Relaxed surfaces of W4B4Be (Cmcm)

Miller indices refer to the conventional cell with roughly a = 3.1 Å, b = 36.8 Å, c = 3.1 Å. A slab's termination, or an adsorbate's site, needn't be the most stable one. Unless it was free, the lattice is the bulk crystal's, which may come from another functional.

A (010) slab (8 B, 2 Be and 8 W atoms), relaxed in r2SCAN with the first 8 atoms held:
18
Lattice="3.1255 0 0 0 3.128 0 0 0 32.0299" pbc="T T F"
W 0 2.346 12.265
W 1.563 0.782 14.054
B 0 2.346 14.732
Be 1.563 2.346 15.805
W 0 0.782 16.769
B 1.563 2.346 17.67
B 0 2.346 18.634
W 1.563 0.782 19.345
B 0 0.782 7.568
W 1.563 2.346 8.015
W 0 0.782 9.849
B 1.563 2.346 10.508
B 1.563 0.782 11.574
W 0 2.346 21.099
B 1.563 0.782 21.819
B 0 0.782 22.829
W 1.563 2.346 23.554
Be 0 0.782 24.806

A (151) slab (40 B, 10 Be and 40 W atoms), relaxed in r2SCAN:
90
Lattice="4.4218 0 0 1.1011 19.1768 0 0 0 24.2717" pbc="T T F"
B 1.643 17.604 7.367
Be 0.571 6.94 7.475
B 1.638 10.081 7.498
B 1.659 2.691 7.555
B 4.958 14.255 7.628
B 2.699 1.27 7.698
Be 4.95 16.088 7.654
W 3.818 18.121 7.721
W 3.826 10.676 7.833
B 3.801 13.006 7.836
W 3.855 3.244 7.925
B 0.545 8.755 7.881
W 2.723 15.107 7.977
W 0.508 0.651 8.091
W 2.732 7.955 8.089
B 3.816 5.645 8.18
W 1.601 12.366 8.188
W 1.62 4.93 8.294
B 3.875 16.666 9.38
B 3.883 9.3 9.554
B 3.879 1.944 9.695
B 2.757 13.644 9.706
W 1.63 17.385 9.683
Be 2.799 6.3 9.75
W 1.615 10.009 9.825
W 1.688 2.599 9.925
W 4.96 14.547 9.994
W 0.572 7.221 10.091
W 3.85 19.105 10.138
W 3.823 11.708 10.245
W 3.886 4.312 10.332
B 2.766 8.08 10.323
Be 2.754 15.413 10.254
B 0.543 0.604 10.356
B 1.609 12.401 10.437
B 1.668 4.979 10.532
B 1.642 16.12 11.599
B 1.668 8.676 11.686
B 1.655 1.284 11.784
B 4.954 13.01 11.823
W 3.864 16.792 11.777
Be 0.57 5.67 11.912
W 3.878 9.38 11.867
W 3.867 1.969 11.975
W 2.742 13.856 12.081
W 2.778 6.596 12.19
W 1.652 18.483 12.297
B 0.566 7.441 12.449
W 1.641 11.072 12.404
Be 4.95 14.781 12.359
W 1.656 3.66 12.495
B 3.865 19.167 12.488
B 3.852 11.775 12.585
B 3.878 4.331 12.673
B 3.852 15.472 13.74
B 3.911 8.051 13.835
B 3.876 0.671 13.915
B 2.753 12.371 13.949
W 1.634 16.139 13.939
Be 2.765 5.038 14.018
W 1.696 8.743 14.027
W 1.67 1.346 14.134
W 4.948 13.23 14.181
W 0.56 5.905 14.278
W 3.831 17.852 14.347
W 3.904 10.443 14.447
Be 2.72 14.151 14.522
W 3.889 3.066 14.589
B 2.763 6.808 14.566
B 1.64 18.507 14.576
B 1.637 11.152 14.717
B 1.644 3.785 14.891
W 3.9 15.521 15.977
W 3.919 8.086 16.084
B 1.703 14.807 16.091
W 3.911 0.624 16.181
W 2.788 12.497 16.183
W 2.796 5.345 16.294
W 1.665 17.207 16.347
B 1.718 7.445 16.435
W 1.693 9.775 16.439
B 4.974 11.696 16.39
B 1.719 0.004 16.574
W 1.701 2.331 16.55
Be 0.569 4.363 16.617
B 0.562 6.196 16.644
B 3.86 17.76 16.717
B 3.881 10.371 16.773
Be 4.948 13.512 16.797
B 3.877 2.847 16.905

A (131) slab (40 B, 10 Be and 40 W atoms), relaxed in r2SCAN:
90
Lattice="4.4218 0 0 -1.1081 18.6601 0 0 0 25.8391" pbc="T T F"
B 1.681 15.895 7.386
W -0.575 16.475 7.7
Be 0.547 14.46 7.844
B 0.567 0.127 7.922
B 0.549 12.646 8.029
W 1.636 18.123 8.007
B 1.636 8.485 8.325
B -0.612 11.424 8.329
W 2.748 13.543 8.286
Be 0.55 5.349 8.634
W 3.829 9.119 8.59
B 1.589 1.352 8.658
B 0.537 7.201 8.846
W 1.611 10.832 8.775
W 2.722 6.439 9.13
W 3.816 1.641 9.315
B 3.802 4.099 9.463
B -0.515 15.21 9.529
W 1.599 3.443 9.644
W 1.655 15.975 9.72
W -0.534 17.679 10.041
B 2.757 12.26 10.16
B 1.667 18.385 10.175
B 3.884 7.932 10.443
W 0.549 13.185 10.357
Be 2.767 14.073 10.518
W 1.618 8.673 10.638
Be 2.796 4.968 10.942
W -0.589 10.397 10.894
B 1.62 11.103 11.009
W 0.57 5.943 11.193
B 3.87 0.633 11.326
B 2.768 6.805 11.336
W 1.654 1.297 11.477
W 3.872 3.065 11.759
B 1.652 3.733 11.848
B 1.658 14.918 11.795
W -0.55 15.606 11.895
W 1.658 17.337 12.184
B 0.539 11.864 12.327
B -0.551 18.037 12.324
W 2.75 12.73 12.498
B 1.666 7.545 12.624
W 3.878 8.273 12.737
Be 0.539 13.68 12.688
W 1.649 9.995 13.102
Be 0.565 4.587 13.151
B -0.561 10.722 13.215
W 2.777 5.537 13.342
B 1.656 0.23 13.515
B 0.566 6.403 13.512
W 3.869 0.93 13.655
W 1.655 2.661 13.945
B 3.869 3.349 14.045
B -0.547 14.534 13.991
W 1.654 15.202 14.08
W -0.549 16.97 14.362
B 2.759 11.462 14.503
B 1.656 17.634 14.513
W 0.535 12.324 14.646
B 3.906 7.164 14.83
W 1.694 7.87 14.945
Be 2.73 13.299 14.897
W -0.513 9.594 15.201
Be 2.76 4.194 15.321
B 1.642 10.335 15.397
W 0.556 5.082 15.482
B 2.769 6.007 15.679
B 2.751 18.542 15.664
W 1.639 0.588 15.798
W 3.872 2.292 16.119
W -0.494 14.824 16.195
B 1.62 3.057 16.31
B 1.725 14.168 16.376
W 1.711 16.626 16.524
W 2.804 11.828 16.709
B 0.568 11.066 16.993
W 3.916 7.435 17.064
W 1.698 9.148 17.249
Be 0.554 12.918 17.205
B -0.485 16.915 17.181
B 1.716 6.843 17.51
B -0.531 9.783 17.514
W 2.779 4.724 17.553
W 3.89 0.144 17.832
B 0.556 5.622 17.81
B 0.538 18.141 17.917
Be 0.557 3.808 17.995
W 1.679 1.792 18.139
B 3.846 2.372 18.453

A (111) slab (40 B, 10 Be and 40 W atoms), relaxed in r2SCAN:
90
Lattice="4.4218 0 0 1.1046 18.3963 0 0 0 25.4667" pbc="T T F"
Be 4.968 13.684 7.321
B 4.925 11.853 7.426
W 2.735 12.6 7.667
B 3.885 0.531 7.776
B 3.853 10.567 7.758
B 1.676 3.455 7.873
W 1.641 1.149 8.006
W 3.851 2.836 8.066
B 1.584 17.567 8.229
B 1.682 7.704 8.257
W 3.836 8.388 8.436
W 1.643 10.122 8.383
B 3.795 14.696 8.43
Be 0.565 4.739 8.751
W 1.605 15.323 8.756
W 3.81 17.134 8.823
B 0.578 6.586 9.071
W 2.746 5.691 9.246
B 2.749 11.701 9.66
W 4.959 12.595 9.748
Be 2.779 13.559 9.724
B 1.676 0.427 10.07
W 3.896 1.144 10.082
B 3.918 3.668 10.126
W 1.671 2.886 10.152
B 3.889 7.417 10.413
W 1.632 8.179 10.533
W 3.841 9.921 10.56
B 1.62 10.644 10.592
B 1.626 14.543 10.846
W 3.862 15.223 10.911
W 1.651 17 11.006
B 3.871 17.684 11.001
Be 2.787 4.571 11.325
W 0.589 5.493 11.333
B 2.769 6.419 11.43
B 4.971 11.562 11.836
W 2.774 12.451 11.879
Be 4.976 13.415 11.954
B 3.876 0.283 12.241
W 1.665 0.993 12.26
W 3.887 2.755 12.337
B 1.688 3.441 12.397
B 1.673 7.331 12.631
W 3.888 8.047 12.644
W 1.645 9.817 12.823
B 3.861 10.533 12.835
B 3.846 14.424 13.069
W 1.646 15.109 13.129
W 3.869 16.872 13.207
B 1.658 17.582 13.225
Be 0.557 4.45 13.513
W 2.76 5.414 13.587
B 0.563 6.303 13.631
B 2.764 11.446 14.037
W 4.945 12.372 14.133
Be 2.746 13.294 14.142
B 1.662 0.181 14.466
W 3.882 0.864 14.46
W 1.671 2.642 14.555
B 3.908 3.322 14.621
B 3.913 7.221 14.875
W 1.692 7.944 14.907
W 3.901 9.686 14.934
B 1.644 10.448 15.054
B 1.616 14.197 15.341
W 3.862 14.979 15.314
W 1.637 16.721 15.384
B 3.858 17.438 15.397
Be 2.755 4.305 15.743
W 0.575 5.27 15.719
B 2.785 6.164 15.807
W 2.787 12.174 16.22
B 4.955 11.278 16.396
W 1.724 0.731 16.644
W 3.928 2.542 16.711
Be 4.968 13.126 16.716
B 1.738 3.169 17.037
W 1.697 9.477 17.031
W 3.89 7.743 17.083
B 3.949 0.297 17.237
B 3.852 10.161 17.21
W 1.683 15.029 17.401
W 3.892 16.716 17.461
B 3.857 14.409 17.594
B 1.68 7.298 17.709
B 1.648 17.334 17.69
W 2.798 5.265 17.799
B 0.608 6.012 18.041
Be 0.566 4.181 18.146

A (101) slab (80 B, 20 Be and 80 W atoms), relaxed in r2SCAN with the first 72 atoms held:
180
Lattice="4.4218 0 0 0 36.726 0 0 0 26.9001" pbc="T T F"
B 3.872 0.519 11.792
W 1.661 1.214 11.792
W 3.872 3.003 11.792
B 1.661 3.681 11.792
B 1.661 7.584 11.792
W 3.872 8.294 11.792
W 1.661 10.069 11.792
B 3.872 10.779 11.792
B 3.872 14.682 11.792
W 1.661 15.36 11.792
W 3.872 17.149 11.792
B 1.661 17.844 11.792
Be 1.661 23.117 11.792
W 3.872 24.081 11.792
B 1.661 24.982 11.792
B 3.872 30.107 11.792
W 1.661 31.008 11.792
Be 3.872 31.972 11.792
Be 0.557 4.754 12.897
W 2.768 5.718 12.897
B 0.557 6.619 12.897
B 2.768 11.744 12.897
W 0.557 12.645 12.897
Be 2.768 13.609 12.897
B 2.768 18.882 12.897
W 0.557 19.577 12.897
W 2.768 21.366 12.897
B 0.557 22.044 12.897
B 0.557 25.947 12.897
W 2.768 26.658 12.897
W 0.557 28.432 12.897
B 2.768 29.142 12.897
B 2.768 33.045 12.897
W 0.557 33.723 12.897
W 2.768 35.512 12.897
B 0.557 36.207 12.897
B 1.663 0.519 14.003
W 3.874 1.214 14.003
W 1.663 3.003 14.003
B 3.874 3.681 14.003
B 3.874 7.584 14.003
W 1.663 8.294 14.003
W 3.874 10.069 14.003
B 1.663 10.779 14.003
B 1.663 14.682 14.003
W 3.874 15.36 14.003
W 1.663 17.149 14.003
B 3.874 17.844 14.003
Be 3.874 23.117 14.003
W 1.663 24.081 14.003
B 3.874 24.982 14.003
B 1.663 30.107 14.003
W 3.874 31.008 14.003
Be 1.663 31.972 14.003
Be 2.769 4.754 15.108
W 0.558 5.718 15.108
B 2.769 6.619 15.108
B 0.558 11.744 15.108
W 2.769 12.645 15.108
Be 0.558 13.609 15.108
B 0.558 18.882 15.108
W 2.769 19.577 15.108
W 0.558 21.366 15.108
B 2.769 22.044 15.108
B 2.769 25.947 15.108
W 0.558 26.658 15.108
W 2.769 28.432 15.108
B 0.558 29.142 15.108
B 0.558 33.045 15.108
W 2.769 33.723 15.108
W 0.558 35.512 15.108
B 2.769 36.207 15.108
B 3.909 14.826 7.325
B 1.678 17.784 7.341
W 1.65 15.47 7.53
W 3.859 17.139 7.55
B 2.709 19.094 7.88
Be 2.766 13.5 8.024
B 0.56 21.889 8.44
B 2.799 33.169 8.425
B 0.572 36.131 8.445
B 2.77 11.745 8.538
W 0.511 19.534 8.481
W 0.543 12.684 8.619
W 2.726 21.275 8.616
W 0.54 33.818 8.626
W 2.751 35.486 8.653
B 1.604 0.711 8.99
B 1.615 10.596 9.062
Be 3.852 23.251 9.125
Be 1.645 31.833 9.101
B 3.884 3.51 9.533
B 1.702 14.551 9.544
W 3.826 1.148 9.596
B 3.879 7.682 9.579
W 3.835 10.099 9.615
W 3.873 15.353 9.594
W 1.68 17.1 9.626
B 3.878 17.815 9.64
B 3.867 25.017 9.629
B 1.662 30.075 9.627
W 1.614 2.887 9.722
W 1.626 8.381 9.74
W 1.625 24.071 9.715
W 3.841 31.041 9.711
B 2.714 26.095 10.33
B 0.502 29.006 10.336
Be 2.752 4.776 10.396
B 2.769 6.631 10.5
B 2.79 22.179 10.622
B 0.599 32.901 10.634
W 0.506 5.738 10.746
B 0.568 11.75 10.701
W 2.772 12.688 10.722
Be 0.563 13.604 10.71
B 0.551 18.913 10.654
W 2.756 19.62 10.657
W 0.538 21.392 10.712
W 0.512 26.642 10.743
W 2.721 28.452 10.744
W 2.765 33.705 10.692
W 0.572 35.449 10.73
B 2.772 36.16 10.746
W 1.719 15.356 16.148
B 3.87 0.528 16.169
W 1.639 1.242 16.152
W 3.867 2.987 16.231
B 1.679 3.703 16.245
W 3.914 8.323 16.227
W 1.708 10.055 16.163
B 3.862 10.82 16.209
W 3.914 17.165 16.199
W 3.871 24.084 16.179
B 1.676 24.962 16.222
B 3.888 30.127 16.218
W 1.662 30.993 16.177
B 1.703 7.597 16.267
Be 1.648 23.088 16.267
Be 3.856 32.002 16.26
B 3.943 14.714 16.414
B 1.727 17.645 16.733
W 2.776 5.695 17.25
W 0.605 12.528 17.204
W 0.585 19.612 17.156
W 0.617 33.742 17.249
Be 0.533 4.73 17.325
B 0.568 6.599 17.274
B 2.776 18.953 17.349
W 2.82 21.34 17.252
B 0.562 25.918 17.291
W 2.827 26.693 17.284
W 0.617 28.398 17.281
B 2.774 29.178 17.293
W 2.808 35.555 17.292
Be 2.776 13.685 17.503
B 2.843 33.124 17.545
B 2.788 11.825 17.638
B 0.626 21.981 17.57
B 0.618 36.036 17.814
W 3.897 1.276 18.232
W 3.916 9.991 18.256
W 1.701 24.231 18.332
W 3.922 30.872 18.323
B 1.666 0.618 18.413
W 1.703 3 18.365
W 1.689 8.263 18.426
B 1.677 10.676 18.394
Be 3.867 23.046 18.599
Be 1.672 32.057 18.593
B 3.939 3.661 18.698
B 3.892 24.882 18.826
B 1.689 30.217 18.806
B 3.897 7.837 19.061
W 0.576 5.816 19.313
W 0.622 26.718 19.355
W 2.834 28.381 19.354
B 2.812 6.583 19.499
B 2.81 26.048 19.548
B 0.603 29.056 19.539
Be 2.761 4.753 19.712
